Relaxed structures: Fm-3m Co(111) on P63/mmc BaAgSb(0001)

8 cells of Co(111) on 2 of BaAgSb(0001), with [10-1] along [2-1-10]; the film is strained by −2.2% and −2.2% in the plane and +2.4% along its normal. The learned potential PET-MAD placed the film on the substrate, for up to three pairs of terminations. DFT then relaxed up to 6 Å on each side of the interface, with the rest of the substrate held and the rest of the film rigid, and the same atoms of each slab alone.

The interface (Ag10Ba10Co48Sb10), relaxed in r2SCAN+rVV10:
78
Lattice="-2.422 4.1951 0 -7.2661 -4.1951 0 0 0 50.4" pbc="T T F"
Ba -0.118 -0.065 7.404
Ag -4.78 -2.76 9.231
Sb -7.265 -1.396 9.191
Sb -2.412 -1.391 9.43
Ag -2.467 1.372 9.471
Ba -4.873 -0.014 11.597
Ba -7.244 -4.181 11.651
Sb -4.844 -2.797 13.938
Ag -7.266 -1.398 13.938
Ag -2.422 -1.398 13.938
Sb -2.422 1.398 13.938
Ba -4.844 0 16.24
Ba 0 0 16.24
Ag -4.844 -2.797 18.542
Sb -7.266 -1.398 18.542
Sb -2.422 -1.398 18.542
Ag -2.422 1.398 18.542
Ba -4.844 0 20.844
Ba 0 0 20.844
Sb -4.844 -2.797 23.146
Ag -7.266 -1.398 23.146
Ag -2.422 -1.398 23.146
Sb -2.422 1.398 23.146
Ba -4.834 0.006 25.426
Ba -2.445 4.181 25.479
Ag -4.873 -2.81 27.678
Sb -7.286 -1.408 27.669
Sb -2.421 -1.395 27.732
Ag -2.386 1.418 27.873
Ba -4.926 -0.026 29.856
Co -6.702 -3.221 32.689
Co -7.907 -1.123 32.687
Co -3.081 -1.137 32.709
Co -6.704 0.973 32.722
Co -1.868 0.967 32.697
Co -3.077 3.067 32.691
Co -5.495 -1.136 32.777
Co -4.281 0.972 32.783
Co -7.92 -2.526 34.686
Co -5.504 -2.534 34.724
Co -9.133 -0.43 34.685
Co -6.716 -0.429 34.73
Co -1.865 -0.428 34.693
Co -5.503 1.671 34.736
Co -3.07 1.674 34.719
Co -4.284 -0.43 34.754
Co -6.706 -1.824 36.766
Co -4.285 -1.825 36.777
Co -7.918 0.274 36.77
Co -5.496 0.274 36.776
Co -3.068 0.277 36.769
Co -0.647 0.276 36.757
Co -4.281 2.374 36.766
Co -1.857 2.374 36.762
Co -6.687 -3.211 38.812
Co -7.898 -1.113 38.812
Co -5.476 -1.113 38.812
Co -3.054 -1.113 38.812
Co -6.687 0.984 38.812
Co -4.265 0.984 38.812
Co -1.843 0.984 38.812
Co -3.054 3.082 38.812
Co -7.898 -2.512 40.883
Co -5.476 -2.512 40.883
Co -9.109 -0.414 40.883
Co -6.687 -0.414 40.883
Co -4.265 -0.414 40.883
Co -1.843 -0.414 40.883
Co -5.476 1.683 40.883
Co -3.054 1.683 40.883
Co -6.687 -1.813 42.954
Co -4.265 -1.813 42.954
Co -7.898 0.285 42.954
Co -5.476 0.285 42.954
Co -3.054 0.285 42.954
Co -0.632 0.285 42.954
Co -4.265 2.382 42.954
Co -1.843 2.382 42.954

The strained slab of Fm-3m Co(111) alone (Co48), relaxed in r2SCAN+rVV10:
48
Lattice="-2.422 4.1951 0 -7.2661 -4.1951 0 0 0 24" pbc="T T F"
Co -6.711 -3.225 6.94
Co -7.922 -1.127 6.94
Co -5.5 -1.127 6.94
Co -3.078 -1.127 6.94
Co -6.711 0.97 6.94
Co -4.289 0.97 6.94
Co -1.867 0.97 6.94
Co -3.078 3.068 6.94
Co -7.929 -2.53 8.927
Co -5.507 -2.53 8.927
Co -9.14 -0.432 8.927
Co -6.718 -0.432 8.927
Co -4.296 -0.432 8.927
Co -1.874 -0.432 8.927
Co -5.507 1.665 8.927
Co -3.085 1.665 8.927
Co -6.718 -1.83 10.987
Co -4.296 -1.83 10.987
Co -7.929 0.267 10.987
Co -5.507 0.267 10.987
Co -3.085 0.267 10.987
Co -0.663 0.267 10.987
Co -4.296 2.365 10.987
Co -1.874 2.365 10.987
Co -6.708 -3.223 13.035
Co -7.919 -1.126 13.035
Co -5.497 -1.126 13.035
Co -3.075 -1.126 13.035
Co -6.708 0.972 13.035
Co -4.286 0.972 13.035
Co -1.864 0.972 13.035
Co -3.075 3.07 13.035
Co -7.919 -2.524 15.106
Co -5.497 -2.524 15.106
Co -9.13 -0.426 15.106
Co -6.708 -0.426 15.106
Co -4.286 -0.426 15.106
Co -1.864 -0.426 15.106
Co -5.497 1.671 15.106
Co -3.075 1.671 15.106
Co -6.708 -1.825 17.177
Co -4.286 -1.825 17.177
Co -7.919 0.273 17.177
Co -5.497 0.273 17.177
Co -3.075 0.273 17.177
Co -0.653 0.273 17.177
Co -4.286 2.37 17.177
Co -1.864 2.37 17.177
